Relaxed crystal structures

Pt4CuAl (Cmmm), relaxed in r2SCAN:
{"group": "Cmmm", "cell": {"a": 3.934, "b": 11.104, "c": 3.916}, "sites": [["Al", "2a", 0, 0, 0], ["Cu", "2c", 0.5, 0, 0.5], ["Pt", "4i", 0, 0.3447, 0], ["Pt", "4j", 0, 0.1571, 0.5]]}

Pt4CuAl (Cmmm), relaxed in PBEsol:
{"group": "Cmmm", "cell": {"a": 3.912, "b": 11.077, "c": 3.896}, "sites": [["Al", "2a", 0, 0, 0], ["Cu", "2c", 0.5, 0, 0.5], ["Pt", "4i", 0, 0.3437, 0], ["Pt", "4j", 0, 0.1581, 0.5]]}

Pt4CuAl (P2/m), relaxed in r2SCAN:
{"group": "P2/m", "cell": {"a": 4.795, "b": 2.797, "c": 6.464, "beta": 89.19}, "sites": [["Al", "1a", 0, 0, 0], ["Cu", "1e", 0.5, 0.5, 0], ["Pt", "2m", 0.3325, 0, 0.3148], ["Pt", "2n", 0.8353, 0.5, 0.3082]]}

Pt3CuAl (Cmcm), relaxed in r2SCAN:
{"group": "Cmcm", "cell": {"a": 3.969, "b": 17.892, "c": 3.961}, "sites": [["Al", "4c", 0, 0.3475, 0.25], ["Cu", "4c", 0, 0.1522, 0.25], ["Pt", "4c", 0, 0.7502, 0.25], ["Pt", "4c", 0, 0.9427, 0.25], ["Pt", "4c", 0, 0.5586, 0.25]]}

Pt7Cu3Al2 (C2/m), relaxed in r2SCAN:
{"group": "C2/m", "cell": {"a": 4.58, "b": 8.593, "c": 17.371, "beta": 91.87}, "sites": [["Al", "4i", 0.1933, 0, 0.0642], ["Pt", "8j", 0.1927, 0.3438, 0.0641], ["Al", "4i", 0.5983, 0, 0.1905], ["Pt", "8j", 0.595, 0.3419, 0.1921], ["Cu", "4i", 0.9481, 0, 0.3123], ["Cu", "8j", 0.958, 0.3378, 0.3106], ["Pt", "4i", 0.3185, 0, 0.4313], ["Pt", "8j", 0.3182, 0.3329, 0.4309]]}

RhPt5Cu2Al2 (Amm2), relaxed in r2SCAN:
{"group": "Amm2", "cell": {"a": 3.987, "b": 4.006, "c": 17.407}, "sites": [["Al", "2a", 0, 0, 0.346], ["Al", "2b", 0.5, 0, 0.6551], ["Cu", "2a", 0, 0, 0.1545], ["Cu", "2b", 0.5, 0, 0.8467], ["Rh", "2a", 0, 0, 0.7504], ["Pt", "2b", 0.5, 0, 0.2505], ["Pt", "2a", 0, 0, 0.9418], ["Pt", "2a", 0, 0, 0.5614], ["Pt", "2b", 0.5, 0, 0.0576], ["Pt", "2b", 0.5, 0, 0.4413]]}

Pt4CuAl (P21/m), relaxed in r2SCAN:
{"group": "P2_1/m", "cell": {"a": 4.621, "b": 5.572, "c": 13.413, "beta": 84.85}, "sites": [["Al", "2e", 0.1708, 0.25, 0.076], ["Cu", "2e", 0.1674, 0.75, 0.0738], ["Pt", "4f", 0.6599, -0.001, 0.0855], ["Al", "2e", 0.55, 0.75, 0.2516], ["Cu", "2e", 0.5494, 0.25, 0.2516], ["Pt", "4f", 0.0589, 0.0005, 0.2339], ["Pt", "2e", 0.8466, 0.25, 0.4104], ["Pt", "2e", 0.8421, 0.75, 0.4086], ["Pt", "4f", 0.3439, 0, 0.4099]]}

Pt4CuAl (C2/m), relaxed in r2SCAN:
{"group": "C2/m", "cell": {"a": 9.318, "b": 5.56, "c": 20, "beta": 93.04}, "sites": [["Al", "2a", 0, 0, 0], ["Al", "2b", 0, 0.5, 0], ["Pt", "4e", 0.25, 0.25, 0], ["Al", "4i", 0.3169, 0, 0.1176], ["Pt", "4i", 0.815, 0, 0.1151], ["Pt", "8j", 0.5646, 0.251, 0.1068], ["Al", "4i", 0.6575, 0, 0.2213], ["Cu", "4i", 0.1568, 0, 0.2197], ["Pt", "8j", 0.9148, 0.2537, 0.2238], ["Cu", "4i", 0.9833, 0, 0.3331], ["Cu", "4i", 0.4802, 0, 0.3337], ["Pt", "8j", 0.2281, 0.251, 0.3253], ["Pt", "4i", 0.3267, 0, 0.4418], ["Pt", "4i", 0.8268, 0, 0.4405], ["Pt", "8j", 0.5764, 0.25, 0.4405]]}

Pt4CuAl (Cm), relaxed in r2SCAN:
{"group": "Cm", "cell": {"a": 9.311, "b": 5.55, "c": 20.032, "beta": 93}, "sites": [["Pt", "2a", 0.6645, 0, 0.0568], ["Pt", "2a", 0.165, 0, 0.0597], ["Pt", "4b", 0.9159, 0.2491, 0.0608], ["Al", "2a", 0.0093, 0, 0.1709], ["Pt", "2a", 0.5089, 0, 0.1764], ["Pt", "4b", 0.2575, 0.2469, 0.1742], ["Al", "2a", 0.3594, 0, 0.2847], ["Pt", "2a", 0.8664, 0, 0.2824], ["Pt", "4b", 0.6151, 0.2496, 0.2907], ["Al", "2a", 0.6928, 0, 0.3961], ["Cu", "2a", 0.1933, 0, 0.3972], ["Pt", "4b", 0.9423, 0.2504, 0.399], ["Al", "2a", 0.0113, 0, 0.5057], ["Cu", "2a", 0.5123, 0, 0.5061], ["Pt", "4b", 0.261, 0.2495, 0.5059], ["Al", "2a", 0.333, 0, 0.6148], ["Cu", "2a", 0.8333, 0, 0.6135], ["Pt", "4b", 0.5837, 0.25, 0.6143], ["Al", "2a", 0.6483, 0, 0.7239], ["Cu", "2a", 0.149, 0, 0.7227], ["Pt", "4b", 0.9011, 0.2499, 0.7207], ["Cu", "2a", 0.978, 0, 0.8323], ["Cu", "2a", 0.4751, 0, 0.8318], ["Pt", "4b", 0.2247, 0.2506, 0.8263], ["Pt", "2a", 0.3237, 0, 0.9414], ["Pt", "2a", 0.8232, 0, 0.9421], ["Pt", "4b", 0.572, 0.2506, 0.9404]]}

Pt4CuAl (Cm), relaxed in LDA:
{"group": "Cm", "cell": {"a": 9.216, "b": 5.484, "c": 19.778, "beta": 92.96}, "sites": [["Pt", "2a", 0.6645, 0, 0.0568], ["Pt", "2a", 0.165, 0, 0.0594], ["Pt", "4b", 0.9159, 0.2491, 0.0604], ["Al", "2a", 0.0094, 0, 0.1718], ["Pt", "2a", 0.5087, 0, 0.1757], ["Pt", "4b", 0.2576, 0.2474, 0.1739], ["Al", "2a", 0.3579, 0, 0.2854], ["Pt", "2a", 0.8635, 0, 0.2832], ["Pt", "4b", 0.6126, 0.2499, 0.2903], ["Al", "2a", 0.6914, 0, 0.3966], ["Cu", "2a", 0.1922, 0, 0.3972], ["Pt", "4b", 0.9416, 0.2507, 0.3993], ["Al", "2a", 0.0115, 0, 0.5061], ["Cu", "2a", 0.5125, 0, 0.5065], ["Pt", "4b", 0.2614, 0.2495, 0.5063], ["Al", "2a", 0.3343, 0, 0.6154], ["Cu", "2a", 0.8344, 0, 0.6142], ["Pt", "4b", 0.5848, 0.2501, 0.6147], ["Al", "2a", 0.6513, 0, 0.724], ["Cu", "2a", 0.1523, 0, 0.723], ["Pt", "4b", 0.9043, 0.2495, 0.7218], ["Cu", "2a", 0.98, 0, 0.8327], ["Cu", "2a", 0.4773, 0, 0.8324], ["Pt", "4b", 0.2268, 0.2501, 0.8271], ["Pt", "2a", 0.3246, 0, 0.9417], ["Pt", "2a", 0.8241, 0, 0.9422], ["Pt", "4b", 0.573, 0.2506, 0.9407]]}
